Relaxed surfaces of LaDyTi2S2O5 (C2/m)

Miller indices refer to the conventional cell with roughly a = 23.6 Å, b = 3.8 Å, c = 7.7 Å, beta = 99.3°. A slab's termination, or an adsorbate's site, needn't be the most stable one. Unless it was free, the lattice is the bulk crystal's, which may come from another functional.

A (100) slab (2 Dy, 2 La, 10 O, 4 S and 4 Ti atoms), relaxed in r2SCAN:
22
Lattice="3.8246 0 0 0 7.6548 0 0 0 25.0885" pbc="T T F"
S 0 1.756 7.807
S 0 5.827 7.799
La 1.912 3.794 8.62
Dy 1.912 7.616 8.872
O 1.912 1.839 10.312
O 0 3.792 10.292
O 1.912 5.742 10.31
O 0 7.617 10.332
Ti 0 1.883 10.744
Ti 0 5.699 10.751
O 0 1.919 12.542
O 0 5.664 12.546
Ti 0 1.884 14.338
Ti 0 5.7 14.344
O 1.912 1.841 14.778
O 0 3.791 14.796
O 1.912 5.744 14.777
O 0 7.621 14.757
Dy 1.912 7.621 16.217
La 1.912 3.789 16.469
S 0 1.756 17.29
S 0 5.828 17.281
